Relaxed surfaces of K2MgAlGe2 (P-4m2)

Miller indices refer to the conventional cell with roughly a = 4.4 Å, c = 8.2 Å. A slab's termination, or an adsorbate's site, needn't be the most stable one. Unless it was free, the lattice is the bulk crystal's, which may come from another functional.

A (001) slab (1 Al, 2 Ge, 2 K and 1 Mg atoms), relaxed in RPBE:
6
Lattice="4.4262 0 0 0 4.4262 0 0 0 21.7164" pbc="T T F"
K 0 2.213 7.756
Ge 2.213 0 9.204
Mg 0 0 10.858
Al 2.213 2.213 10.858
Ge 0 2.213 12.512
K 2.213 0 13.96

A (001) slab with H added as an adsorbate (2 Al, 4 Ge, 1 H, 4 K and 2 Mg atoms), relaxed in RPBE with the first 8 atoms held:
13
Lattice="4.4262 4.4262 0 -4.4262 4.4262 0 0 0 21.7164" pbc="T T F"
K 0 2.213 6.506
K 0 6.639 6.506
Ge -2.213 4.426 7.954
Ge 2.213 4.426 7.954
Mg 0 0 9.608
Al -2.213 2.213 9.608
Al 2.213 2.213 9.608
Mg 0 4.426 9.608
Ge 0 2.213 11.097
Ge 0 6.639 11.27
K -2.213 4.426 12.627
K 2.214 4.427 12.627
H -0.004 2.213 12.74

A (001) slab with OH added as an adsorbate (2 Al, 4 Ge, 1 H, 4 K, 2 Mg and 1 O atoms), relaxed in RPBE with the first 8 atoms held:
14
Lattice="4.4262 4.4262 0 -4.4262 4.4262 0 0 0 21.7164" pbc="T T F"
K 0 2.213 6.506
K 0 6.639 6.506
Ge -2.213 4.426 7.954
Ge 2.213 4.426 7.954
Mg 0 0 9.608
Al -2.213 2.213 9.608
Al 2.213 2.213 9.608
Mg 0 4.426 9.608
Ge 0.001 2.236 11.111
Ge 0.001 6.638 11.271
K -2.328 4.502 12.71
K 2.327 4.501 12.706
O -0.002 1.844 13.193
H -0.006 2.697 13.658

A (001) slab with OH added as an adsorbate (2 Al, 4 Ge, 1 H, 4 K, 2 Mg and 1 O atoms), relaxed in RPBE with the first 8 atoms held:
14
Lattice="4.4262 4.4262 0 -4.4262 4.4262 0 0 0 21.7164" pbc="T T F"
K 0 2.213 6.506
K 0 6.639 6.506
Ge -2.213 4.426 7.954
Ge 2.213 4.426 7.954
Mg 0 0 9.608
Al -2.213 2.213 9.608
Al 2.213 2.213 9.608
Mg 0 4.426 9.608
Ge -0.023 2.213 11.153
Ge 0.03 6.639 11.208
K 2.215 4.222 13.28
K -2.211 4.63 13.28
O 1.562 2.213 14.656
H 1.369 2.213 15.606

A (001) slab with OH added as an adsorbate (2 Al, 4 Ge, 1 H, 4 K, 2 Mg and 1 O atoms), relaxed in RPBE with the first 8 atoms held:
14
Lattice="4.4262 4.4262 0 -4.4262 4.4262 0 0 0 21.7164" pbc="T T F"
K 0 2.213 6.506
K 0 6.639 6.506
Ge -2.213 4.426 7.954
Ge 2.213 4.426 7.954
Mg 0 0 9.608
Al -2.213 2.213 9.608
Al 2.213 2.213 9.608
Mg 0 4.426 9.608
Ge 0 2.213 11.091
Ge 0 6.639 11.247
K -2.213 4.426 13.195
K 2.213 4.426 13.195
O 0 2.213 14.136
H 0 2.213 15.11
